Relaxed structures from a DFT study of these cases:
- a C dangling bond (backed by three Si, a C adatom over a second-layer C) with added F near the interface of SiO2 on the polar faces of 4H-SiC
- a C dangling bond (backed by three Si, a C adatom over a second-layer C) near the interface of SiO2 on the polar faces of 4H-SiC

They can include metastable forms and reference structures, such as a clean host or a free molecule. Learned potentials proposed many of the starting structures, and made any amorphous part.

A periodic cell (C91FH8O63Si120, net moment 1 μB), relaxed in r2SCAN:
283
Lattice="11.0972 0 0 -0.4268 11.089 0 -0.8096 0.6209 25.9901" pbc="T T T"
C 4.062 4.634 0.488
C 4.93 1.634 0.628
C 3.17 7.624 0.609
C 10.848 0.109 0.741
C 7.96 1.04 0.713
C 1.885 2.382 0.736
C 0.97 5.299 0.705
C 6.158 6.861 0.681
C 8.276 9.024 0.682
C 2.316 10.559 0.736
C 10.012 3.05 0.765
C 7.033 3.888 0.756
C 9.182 6.064 0.793
C 0.182 8.287 0.781
C 5.301 9.814 0.762
Si 2.753 5.851 1.149
Si 3.625 2.898 1.215
Si 7.032 10.32 1.246
Si 6.595 2.174 1.327
Si 5.739 5.128 1.276
Si 7.853 7.319 1.333
Si 4.877 8.084 1.315
Si 1.895 8.817 1.323
Si 4.032 11.041 1.342
Si 1.457 0.661 1.355
Si 0.604 3.578 1.363
Si 8.736 4.315 1.372
Si -0.227 6.584 1.414
Si 9.981 9.497 1.357
Si 9.631 1.363 1.475
C 3.619 2.899 3.142
C 2.749 5.84 3.1
C 1.465 0.67 3.233
C 6.594 2.151 3.214
C 0.617 3.608 3.242
C 8.734 4.355 3.246
C 5.73 5.108 3.175
C 7.877 7.316 3.215
C 4.878 8.069 3.197
C 1.903 8.804 3.211
C 9.997 9.519 3.237
C 7.035 10.311 3.165
C 4.033 11.036 3.22
C 9.601 1.387 3.31
C -0.224 6.569 3.267
Si 6.173 0.428 3.838
Si 3.179 1.181 3.834
Si 5.308 3.384 3.826
Si 2.338 4.125 3.804
Si 7.437 5.593 3.84
Si 4.446 6.336 3.802
Si 1.495 7.068 3.829
Si 6.595 8.572 3.815
Si 0.208 1.895 3.903
Si 8.297 2.631 3.874
Si 10.444 4.843 3.876
Si 9.582 7.804 3.872
Si 3.605 9.306 3.85
Si 0.615 10.03 3.857
Si 8.724 10.751 3.881
C 6.178 0.418 5.725
C 3.176 1.179 5.73
C 5.313 3.376 5.729
C 2.341 4.125 5.717
C 7.442 5.594 5.734
C 4.452 6.331 5.699
C 1.491 7.064 5.719
C 6.601 8.566 5.707
C 3.608 9.302 5.743
C 0.614 10.036 5.745
C 0.199 1.898 5.779
C 8.298 2.631 5.756
C 10.442 4.847 5.756
C 9.589 7.806 5.756
C 8.723 10.756 5.762
Si 4.899 8.051 6.341
Si 1.482 0.668 6.396
Si 9.58 1.394 6.379
Si 6.589 2.133 6.368
Si 3.61 2.892 6.376
Si 0.64 3.626 6.374
Si 8.729 4.359 6.365
Si 5.729 5.105 6.352
Si 2.763 5.843 6.374
Si -0.213 6.574 6.363
Si 7.869 7.327 6.354
Si 1.892 8.792 6.361
Si 10.011 9.534 6.39
Si 7.015 10.276 6.388
Si 4.041 11.041 6.363
C 8.731 4.358 8.245
C 5.729 5.099 8.239
C -0.219 6.571 8.242
C 7.876 7.331 8.233
C 4.945 8.008 8.193
C 1.824 8.781 8.21
C 4.047 11.105 8.217
C 1.473 0.677 8.284
C 9.575 1.395 8.255
C 6.592 2.134 8.254
C 3.606 2.902 8.279
C 0.642 3.631 8.256
C 2.756 5.845 8.271
C 9.996 9.543 8.277
C 7.012 10.284 8.278
Si 6.999 3.853 8.839
Si 9.168 6.109 8.829
Si 7.875 0.911 8.918
Si 4.888 1.67 8.922
Si 1.909 2.397 8.926
Si 10.041 3.106 8.854
Si 4.029 4.617 8.92
Si 1.061 5.347 8.914
Si 6.181 6.816 8.875
Si 3.197 7.59 8.921
Si 0.18 8.295 8.887
Si 8.29 9.052 8.907
Si 5.286 9.776 8.926
Si 2.348 10.507 8.918
Si -0.658 11.269 8.911
F 3.619 9.282 9.56
C 10.048 3.1 10.719
C 6.983 3.851 10.692
C 9.161 6.122 10.68
C 7.883 0.932 10.835
C 1.899 2.421 10.84
C 4.036 4.602 10.833
C 1.044 5.34 10.83
C 6.17 6.827 10.784
C 0.188 8.297 10.79
C 8.304 9.049 10.807
C -0.679 11.285 10.809
C 4.88 1.656 10.865
C 3.175 7.497 10.879
C 5.382 9.806 10.88
C 2.273 10.575 10.85
Si 8.726 4.362 11.115
Si 5.765 5.098 11.4
Si -0.261 6.568 11.408
Si 7.878 7.307 11.4
Si 1.886 8.802 11.446
Si 10.016 9.55 11.41
Si 1.445 0.703 11.451
Si 9.58 1.437 11.469
Si 6.6 2.168 11.46
Si 3.597 2.9 11.51
Si 0.594 3.63 11.473
Si 2.752 5.817 11.501
Si 4.904 8.06 11.491
Si 7.048 10.295 11.485
Si 4.02 11.008 11.502
C 8.736 4.342 12.84
C 1.462 0.693 13.305
C 5.812 5.082 13.284
C -0.288 6.538 13.312
C 7.9 7.276 13.301
C 1.871 8.797 13.323
C 10.017 9.565 13.284
C 6.616 2.179 13.396
C 0.56 3.631 13.432
C 2.777 5.846 13.405
C 4.923 8.054 13.437
C 7.036 10.289 13.371
C 4.018 10.986 13.426
C 9.581 1.46 13.454
C 3.579 2.92 13.478
Si 7.632 5.444 13.816
Si 8.349 2.886 13.902
Si 10.189 4.801 13.871
Si 1.415 7.072 13.926
Si 9.595 7.821 13.867
Si 0.615 10.053 13.916
Si 6.169 0.432 13.988
Si 3.158 1.152 13.989
Si 0.217 1.885 14.031
Si 5.343 3.414 13.979
Si 4.552 6.299 13.952
Si 6.665 8.533 13.994
Si 8.736 10.786 13.967
Si 2.242 4.19 14.078
Si 3.554 9.218 14.055
C 8.711 4.416 15.167
H 1.241 7.139 15.372
O 9.544 7.951 15.5
O 6.052 0.44 15.604
O 2.953 1.04 15.623
O 5.508 3.621 15.613
O 4.798 6.16 15.582
O 6.999 8.57 15.627
O 0.667 10.222 15.564
O 8.755 10.527 15.599
O 0.421 1.673 15.694
O 1.985 4.459 15.698
O 3.322 8.943 15.673
Si 8.498 9.015 16.16
Si 1.528 0.556 16.251
H 8.69 4.458 16.253
Si 5.186 4.907 16.546
H 10.404 1.751 17.119
Si 2.397 5.125 17.125
O 2.444 6.742 17.114
Si 3.078 8.241 17.131
Si 6.221 0.751 17.164
O 7.448 1.789 17.321
O 3.88 4.563 17.436
O 6.278 5.27 17.676
O 8.766 8.963 17.727
O 4.886 1.459 17.767
O 4.543 8.175 17.798
O 6.081 10.408 17.883
O 1.228 11.508 17.851
O 10.012 1.526 17.976
O 2.089 9.101 18.084
Si 8.602 2.156 18.394
O 1.497 4.579 18.354
O 8.724 3.778 18.524
Si 5.578 9.065 18.647
O 8.951 6.484 18.708
Si 8.392 7.988 18.956
Si 1.476 10.322 18.956
O 6.779 8.064 19.056
Si 4.556 2.213 19.168
O 2.992 2.596 19.299
Si 5.886 5.036 19.274
O 5.488 3.482 19.443
Si 8.705 5.079 19.492
Si 1.882 3.696 19.673
H 4.837 5.935 19.744
O 0.056 10.013 19.651
O 8.142 1.457 19.782
O 4.846 9.548 19.99
O 0.528 2.989 20.215
O 7.233 5.231 20.152
O 2.498 10.661 20.189
O 4.965 1.156 20.312
O 9.041 8.586 20.296
O 9.809 4.873 20.647
Si 4.053 10.756 20.685
Si 10.086 9.698 20.823
O 2.435 4.648 20.893
Si 8.66 1.171 21.279
Si -0.519 3.604 21.303
O 9.25 10.995 21.309
O 9.51 2.483 21.729
O 1.048 6.704 21.746
O -0.228 9.039 22.079
O 7.346 0.93 22.213
Si 1.646 5.255 22.18
O 4.518 10.654 22.235
O 0.405 4.226 22.506
Si 0.192 7.644 22.75
Si 5.619 11.521 23.068
O 9.959 6.802 23.188
O 2.526 5.527 23.51
O 5.218 1.573 23.823
O 1.138 7.916 24.042
O 8.83 4.46 24.079
O 4.099 3.702 24.203
O 2.618 1.583 24.347
O 9.768 2.033 24.302
O 5.083 5.988 24.296
O 3.936 8.179 24.252
O 6.677 8.247 24.258
O 2.387 10.114 24.315
O 8.708 10.375 24.313
O 6.159 10.655 24.308
O -0.002 11.236 24.313
Si 9.586 5.878 24.453
Si 3.68 5.179 24.596
Si 4.069 2.207 24.735
Si 5.322 7.512 24.802
Si 2.442 8.56 24.751
Si 7.317 9.668 24.821
Si 1.498 11.317 24.884
Si 9.632 11.625 24.868
Si 8.798 3.123 25.027
O 7.445 2.142 25.306
O -0.098 5.664 25.267
O 8.543 6.762 25.336
H 0.994 3.018 25.631
H 6.258 4.498 25.651
H -0.647 8.861 25.676
H 4.457 10.444 25.66

A periodic cell (C91FH8O63Si120, net moment 1 μB), relaxed in r2SCAN:
283
Lattice="11.0972 0 0 -0.4268 11.089 0 -0.8096 0.6209 25.9901" pbc="T T T"
C 4.064 4.648 0.462
C 4.926 1.642 0.598
C 3.172 7.626 0.594
C 8.286 9.011 0.65
C 10.834 0.104 0.708
C 7.959 1.04 0.681
C 1.878 2.387 0.705
C 7.04 3.905 0.726
C 0.973 5.303 0.705
C 6.165 6.863 0.66
C 5.303 9.814 0.735
C 2.312 10.56 0.708
C 10.013 3.051 0.756
C 9.187 6.065 0.793
C 0.182 8.284 0.767
Si 2.755 5.858 1.143
Si 3.621 2.916 1.17
Si 7.046 10.31 1.197
Si 1.437 0.66 1.305
Si 6.599 2.191 1.276
Si 5.741 5.135 1.26
Si 7.858 7.318 1.323
Si 4.883 8.082 1.288
Si 1.891 8.817 1.296
Si 9.982 9.494 1.338
Si 4.031 11.044 1.303
Si 0.604 3.579 1.356
Si 8.74 4.318 1.365
Si -0.223 6.585 1.415
Si 9.626 1.362 1.457
C 3.616 2.929 3.083
C 2.751 5.852 3.105
C 7.059 10.294 3.105
C 1.432 0.666 3.172
C 6.604 2.177 3.155
C 0.618 3.611 3.238
C 8.738 4.36 3.24
C 5.729 5.114 3.167
C 7.877 7.318 3.209
C 4.886 8.066 3.173
C 1.897 8.805 3.187
C 10.001 9.517 3.226
C 4.035 11.046 3.196
C 9.594 1.388 3.297
C -0.22 6.573 3.271
Si 6.239 0.445 3.719
Si 3.126 1.228 3.71
Si 5.307 3.385 3.8
Si 2.339 4.136 3.798
Si 7.438 5.594 3.838
Si 4.451 6.341 3.806
Si 1.496 7.076 3.836
Si 6.596 8.572 3.801
Si 3.6 9.278 3.785
Si 0.616 10.03 3.84
Si 0.201 1.896 3.891
Si 8.298 2.638 3.864
Si 10.446 4.845 3.878
Si 9.582 7.804 3.871
Si 8.73 10.748 3.866
C 6.259 0.428 5.56
C 3.103 1.232 5.552
C 5.308 3.371 5.714
C 2.345 4.135 5.722
C 7.44 5.594 5.733
C 4.456 6.356 5.72
C 1.5 7.09 5.74
C 6.592 8.566 5.71
C 3.61 9.313 5.697
C 0.62 10.033 5.744
C 0.194 1.895 5.775
C 8.294 2.634 5.753
C 10.446 4.851 5.759
C 9.584 7.807 5.757
C 8.724 10.751 5.758
Si 4.048 11.096 5.804
Si 1.487 0.668 6.367
Si 9.573 1.393 6.378
Si 6.582 2.125 6.356
Si 3.606 2.882 6.361
Si 0.642 3.626 6.377
Si 8.728 4.36 6.369
Si 5.727 5.106 6.356
Si 2.765 5.853 6.382
Si -0.213 6.581 6.368
Si 7.864 7.325 6.357
Si 4.894 8.086 6.369
Si 1.91 8.822 6.386
Si 10.01 9.532 6.389
Si 7.006 10.278 6.362
F 4.597 0.589 7.278
C 8.728 4.351 8.248
C 5.724 5.097 8.245
C -0.214 6.577 8.247
C 7.858 7.329 8.238
C 1.505 0.662 8.282
C 9.574 1.386 8.257
C 6.566 2.104 8.273
C 3.619 2.859 8.3
C 0.647 3.619 8.26
C 2.76 5.841 8.285
C 4.886 8.066 8.276
C 1.911 8.802 8.288
C 10.013 9.534 8.278
C 6.992 10.282 8.279
Si 6.991 3.84 8.849
Si 9.159 6.108 8.835
Si 7.866 0.913 8.934
Si 1.917 2.393 8.944
Si 10.039 3.101 8.858
Si 4.027 4.595 8.93
Si 1.053 5.34 8.919
Si 6.16 6.817 8.899
Si 3.189 7.566 8.94
Si 0.196 8.294 8.911
Si 8.294 9.048 8.905
Si -0.659 11.268 8.91
Si 4.888 1.666 9.112
Si 5.352 9.727 9.059
Si 2.274 10.494 9.05
C 4.024 10.95 9.106
C 10.049 3.092 10.724
C 6.987 3.841 10.707
C 9.159 6.112 10.687
C 4.031 4.611 10.846
C 1.05 5.338 10.833
C 6.165 6.813 10.804
C 0.19 8.284 10.806
C 8.304 9.042 10.809
C -0.676 11.276 10.811
C 7.868 0.915 10.858
C 1.91 2.401 10.862
C 3.192 7.573 10.855
C 2.248 10.5 10.932
C 4.892 1.711 11.015
C 5.365 9.725 10.955
Si 8.731 4.35 11.126
Si 5.769 5.08 11.416
Si -0.262 6.554 11.415
Si 7.881 7.295 11.407
Si 10.018 9.54 11.416
Si 1.444 0.679 11.477
Si 9.581 1.424 11.476
Si 6.619 2.174 11.525
Si 0.602 3.617 11.479
Si 2.76 5.844 11.481
Si 4.91 8.03 11.534
Si 1.876 8.778 11.489
Si 7.046 10.267 11.508
Si 4.018 10.988 11.492
Si 3.593 2.92 11.574
C 8.736 4.332 12.853
C 1.465 0.684 13.327
C 5.812 5.071 13.304
C -0.289 6.531 13.319
C 7.899 7.269 13.309
C 10.017 9.559 13.291
C 0.561 3.627 13.439
C 2.777 5.852 13.392
C 1.868 8.777 13.358
C 7.035 10.278 13.388
C 4.016 10.971 13.443
C 9.587 1.453 13.465
C 6.635 2.174 13.451
C 3.572 2.926 13.526
C 4.917 8.035 13.468
Si 7.636 5.435 13.827
Si 8.362 2.88 13.93
Si 10.193 4.795 13.878
Si 1.412 7.056 13.945
Si 9.596 7.814 13.874
Si 0.614 10.042 13.933
Si 6.166 0.417 14.008
Si 3.163 1.141 14.008
Si 0.221 1.88 14.041
Si 5.349 3.406 14.012
Si 4.547 6.285 13.97
Si 6.664 8.52 14.008
Si 8.737 10.779 13.976
Si 2.24 4.193 14.085
Si 3.554 9.21 14.079
C 8.728 4.417 15.18
H 1.237 7.1 15.392
O 9.546 7.944 15.508
O 6.043 0.407 15.625
O 2.955 1.024 15.642
O 5.516 3.616 15.646
O 4.775 6.144 15.6
O 7 8.555 15.641
O 0.658 10.215 15.581
O 8.754 10.519 15.609
O 0.424 1.672 15.706
O 1.977 4.483 15.7
O 3.319 8.937 15.698
Si 8.499 9.006 16.168
Si 1.526 0.55 16.264
H 8.713 4.466 16.266
Si 5.175 4.9 16.571
H 10.41 1.755 17.124
Si 2.388 5.125 17.136
O 2.437 6.741 17.147
Si 6.22 0.741 17.178
Si 3.077 8.236 17.152
O 7.448 1.781 17.319
O 3.866 4.552 17.455
O 6.262 5.276 17.702
O 8.762 8.958 17.737
O 4.888 1.455 17.782
O 4.545 8.166 17.815
O 6.082 10.405 17.911
O 1.224 11.508 17.865
O 10.013 1.533 17.98
O 2.094 9.101 18.106
Si 8.598 2.155 18.39
O 1.48 4.564 18.353
O 8.712 3.776 18.526
O 8.943 6.48 18.714
Si 5.574 9.059 18.666
Si 8.387 7.984 18.966
Si 1.473 10.323 18.968
O 6.776 8.063 19.08
Si 4.553 2.209 19.18
O 2.988 2.587 19.307
Si 5.878 5.034 19.299
O 5.481 3.479 19.462
Si 8.698 5.075 19.496
Si 1.874 3.686 19.671
O 0.049 10.011 19.653
O 8.136 1.454 19.777
H 4.832 5.931 19.779
O 4.831 9.539 20.005
O 0.525 2.977 20.223
O 7.232 5.225 20.169
O 2.486 10.664 20.208
O 4.959 1.151 20.325
O 9.041 8.58 20.306
O 9.81 4.871 20.644
Si 4.043 10.752 20.696
Si 10.082 9.699 20.824
O 2.427 4.649 20.884
Si 8.656 1.171 21.273
Si -0.523 3.602 21.303
O 9.247 10.997 21.308
O 9.5 2.485 21.726
O 1.037 6.708 21.732
O -0.229 9.048 22.084
O 7.344 0.926 22.208
Si 1.638 5.26 22.166
O 4.512 10.65 22.246
O 0.401 4.23 22.504
Si 0.188 7.648 22.741
Si 5.619 11.521 23.063
O 9.956 6.81 23.184
O 2.524 5.543 23.491
O 5.225 1.582 23.813
O 1.137 7.912 24.034
O 8.836 4.468 24.071
O 4.081 3.708 24.178
O 3.937 8.176 24.239
O 6.678 8.244 24.223
O 2.616 1.578 24.316
O 9.781 2.042 24.285
O 5.088 5.988 24.269
O 2.386 10.109 24.292
O 8.706 10.374 24.275
O 6.161 10.656 24.306
O -0.006 11.232 24.29
Si 9.588 5.886 24.449
Si 3.679 5.19 24.571
Si 4.062 2.212 24.707
Si 2.442 8.556 24.734
Si 5.328 7.511 24.779
Si 7.324 9.659 24.791
Si 9.625 11.624 24.837
Si 1.495 11.314 24.854
Si 8.808 3.128 25.012
O 7.458 2.144 25.278
O -0.097 5.673 25.265
O 8.542 6.766 25.334
H 0.974 3.037 25.601
H 6.275 4.546 25.622
H 4.448 10.438 25.633
H -0.656 8.848 25.662

A periodic cell (C91FH8O63Si120, charge +1), relaxed in r2SCAN:
283
Lattice="11.0972 0 0 -0.4268 11.089 0 -0.8096 0.6209 25.9901" pbc="T T T"
C 4.064 4.641 0.469
C 4.925 1.636 0.613
C 3.173 7.62 0.591
C 10.84 0.102 0.72
C 7.962 1.037 0.683
C 1.881 2.383 0.717
C 7.041 3.9 0.724
C 0.973 5.299 0.704
C 6.168 6.858 0.654
C 8.285 9.009 0.652
C 5.301 9.814 0.748
C 2.315 10.557 0.721
C 10.014 3.047 0.759
C 9.187 6.061 0.79
C 0.177 8.279 0.76
Si 2.755 5.852 1.138
Si 3.621 2.91 1.178
Si 7.047 10.308 1.195
Si 1.443 0.657 1.318
Si 6.602 2.188 1.273
Si 5.742 5.131 1.254
Si 7.858 7.314 1.317
Si 4.885 8.073 1.276
Si 1.887 8.808 1.285
Si 9.981 9.49 1.336
Si 4.028 11.042 1.316
Si 0.604 3.577 1.356
Si 8.741 4.314 1.361
Si -0.224 6.58 1.41
Si 9.629 1.36 1.458
C 3.617 2.919 3.103
C 2.751 5.844 3.106
C 7.06 10.293 3.11
C 1.443 0.665 3.197
C 6.606 2.177 3.156
C 0.619 3.607 3.242
C 8.738 4.357 3.24
C 5.731 5.11 3.166
C 7.876 7.315 3.207
C 4.89 8.052 3.16
C 1.886 8.793 3.175
C 10.001 9.514 3.228
C 4.035 11.035 3.234
C 9.596 1.385 3.301
C -0.223 6.568 3.268
Si 6.25 0.449 3.718
Si 3.131 1.226 3.742
Si 5.311 3.386 3.798
Si 2.338 4.131 3.8
Si 7.439 5.592 3.833
Si 4.452 6.332 3.799
Si 1.491 7.065 3.828
Si 6.596 8.568 3.794
Si 3.59 9.239 3.759
Si 0.615 10.023 3.839
Si 0.2 1.895 3.894
Si 8.3 2.637 3.861
Si 10.445 4.842 3.874
Si 9.581 7.8 3.866
Si 8.732 10.745 3.865
C 6.243 0.437 5.568
C 3.143 1.205 5.63
C 5.312 3.377 5.715
C 2.349 4.122 5.727
C 7.441 5.595 5.732
C 4.456 6.349 5.718
C 1.494 7.077 5.735
C 6.588 8.567 5.708
C 3.595 9.265 5.651
C 0.619 10.028 5.746
Si 4.043 11.033 5.709
C 0.198 1.891 5.78
C 8.291 2.631 5.755
C 10.444 4.846 5.759
C 9.583 7.805 5.756
C 8.719 10.75 5.76
Si 6.577 2.133 6.349
Si 1.481 0.659 6.376
Si 9.572 1.392 6.377
Si 3.623 2.884 6.369
Si 0.641 3.624 6.376
Si 8.727 4.36 6.365
Si 5.73 5.111 6.352
Si 2.764 5.846 6.377
Si -0.218 6.576 6.364
Si 7.863 7.326 6.353
Si 4.89 8.078 6.354
Si 1.902 8.806 6.367
Si 10.006 9.529 6.386
Si 7.003 10.277 6.361
F 4.315 11.21 7.356
C 8.726 4.355 8.247
C 5.721 5.108 8.243
C -0.216 6.581 8.245
C 7.855 7.336 8.236
C 1.489 0.669 8.285
C 9.567 1.391 8.257
C 6.554 2.107 8.268
C 3.62 2.861 8.297
C 0.645 3.624 8.261
C 2.757 5.844 8.282
C 4.877 8.085 8.273
C 1.911 8.805 8.276
C 10.006 9.539 8.277
C 6.979 10.289 8.286
Si 6.991 3.854 8.846
Si 9.156 6.114 8.834
C 4.021 11.018 8.818
Si 7.864 0.919 8.937
Si 1.909 2.401 8.945
Si 10.036 3.107 8.859
Si 4.028 4.609 8.929
Si 1.049 5.346 8.919
Si 6.159 6.828 8.898
Si 3.185 7.567 8.937
Si 0.189 8.298 8.906
Si 8.29 9.051 8.907
Si -0.673 11.271 8.913
Si 2.245 10.5 9.02
Si 4.895 1.738 9.13
Si 5.358 9.723 9.084
C 10.049 3.098 10.723
C 6.984 3.847 10.705
C 9.159 6.123 10.685
C 4.033 4.613 10.843
C 1.049 5.346 10.831
C 6.162 6.83 10.802
C 3.193 7.575 10.848
C 0.195 8.299 10.801
C 8.296 9.052 10.809
C -0.666 11.281 10.811
C 7.871 0.924 10.857
C 1.912 2.411 10.857
C 5.331 9.762 10.946
C 2.312 10.522 10.887
C 4.888 1.69 11.004
Si 8.732 4.358 11.127
Si 5.769 5.092 11.418
Si -0.26 6.564 11.416
Si 7.881 7.302 11.411
Si 10.016 9.548 11.418
Si 1.461 0.688 11.463
Si 9.587 1.431 11.48
Si 6.626 2.18 11.528
Si 0.6 3.626 11.481
Si 2.759 5.848 11.483
Si 4.902 8.04 11.534
Si 1.889 8.789 11.474
Si 7.041 10.281 11.508
Si 3.589 2.926 11.576
Si 4.025 11.001 11.571
C 8.736 4.34 12.852
C 1.474 0.686 13.311
C 5.813 5.081 13.301
C -0.287 6.54 13.317
C 7.9 7.276 13.309
C 1.874 8.793 13.341
C 10.018 9.565 13.289
C 6.633 2.182 13.448
C 0.562 3.632 13.434
C 2.779 5.861 13.389
C 7.031 10.284 13.384
C 9.588 1.458 13.462
C 3.576 2.934 13.522
C 4.917 8.046 13.463
C 4.018 10.981 13.468
Si 7.638 5.442 13.83
Si 8.365 2.888 13.931
Si 10.195 4.802 13.878
Si 1.415 7.069 13.938
Si 9.596 7.821 13.877
Si 0.615 10.05 13.929
Si 6.176 0.429 14.024
Si 3.159 1.155 14.02
Si 0.224 1.884 14.035
Si 5.351 3.418 14.016
Si 4.549 6.292 13.971
Si 6.666 8.526 14.012
Si 8.739 10.783 13.977
Si 2.238 4.204 14.087
Si 3.552 9.211 14.09
C 8.729 4.423 15.181
H 1.247 7.129 15.384
O 9.545 7.952 15.507
O 6.049 0.417 15.632
O 2.951 1.036 15.646
O 5.518 3.628 15.644
O 4.779 6.153 15.597
O 6.999 8.562 15.639
O 0.663 10.223 15.573
O 8.751 10.522 15.606
O 0.426 1.675 15.693
O 1.971 4.492 15.695
O 3.312 8.937 15.698
Si 8.498 9.011 16.175
Si 1.521 0.554 16.27
H 8.714 4.47 16.266
Si 5.174 4.91 16.576
H 10.407 1.779 17.134
Si 2.381 5.129 17.14
O 2.43 6.745 17.14
Si 6.222 0.745 17.192
Si 3.072 8.239 17.161
O 7.448 1.786 17.324
O 3.86 4.556 17.446
O 6.259 5.284 17.704
O 8.759 8.96 17.741
O 4.886 1.456 17.785
O 4.541 8.171 17.814
O 6.083 10.404 17.911
O 1.217 11.511 17.866
O 10.011 1.534 17.981
O 2.086 9.108 18.104
Si 8.598 2.16 18.399
O 1.475 4.564 18.352
O 8.713 3.781 18.528
O 8.941 6.484 18.717
Si 5.572 9.061 18.671
Si 8.384 7.986 18.972
Si 1.466 10.327 18.974
O 6.773 8.063 19.079
Si 4.548 2.212 19.184
O 2.982 2.588 19.302
Si 5.876 5.039 19.305
O 5.476 3.484 19.459
Si 8.698 5.079 19.501
Si 1.869 3.685 19.673
O 0.041 10.016 19.654
O 8.136 1.456 19.783
H 4.829 5.936 19.782
O 4.827 9.544 20.006
O 0.519 2.977 20.223
O 7.231 5.226 20.172
O 2.482 10.667 20.21
O 4.955 1.155 20.329
O 9.035 8.585 20.311
O 9.809 4.873 20.649
Si 4.038 10.756 20.699
Si 10.077 9.702 20.829
O 2.425 4.646 20.884
Si 8.654 1.173 21.28
Si -0.526 3.602 21.307
O 9.244 11 21.317
O 9.496 2.488 21.735
O 1.041 6.707 21.733
O -0.229 9.049 22.084
O 7.341 0.926 22.215
Si 1.637 5.258 22.166
O 4.507 10.652 22.249
O 0.399 4.229 22.507
Si 0.189 7.647 22.738
Si 5.617 11.516 23.067
O 9.958 6.809 23.185
O 2.523 5.536 23.494
O 5.225 1.572 23.831
O 1.138 7.913 24.032
O 8.836 4.465 24.074
O 4.088 3.701 24.193
O 3.942 8.175 24.236
O 6.685 8.238 24.223
O 2.611 1.58 24.329
O 9.791 2.04 24.294
O 5.087 5.982 24.271
O 2.395 10.111 24.305
O 8.707 10.375 24.284
O 6.156 10.648 24.311
O -0.002 11.221 24.304
Si 9.59 5.882 24.446
Si 3.678 5.184 24.57
Si 4.061 2.206 24.715
Si 2.445 8.553 24.728
Si 5.332 7.506 24.771
Si 7.325 9.656 24.79
Si 9.629 11.622 24.843
Si 1.499 11.311 24.861
Si 8.812 3.125 25.011
O 7.464 2.137 25.282
O -0.096 5.664 25.267
O 8.546 6.763 25.334
H 0.979 3.028 25.612
H 6.276 4.54 25.62
H 4.439 10.453 25.645
H -0.668 8.843 25.656
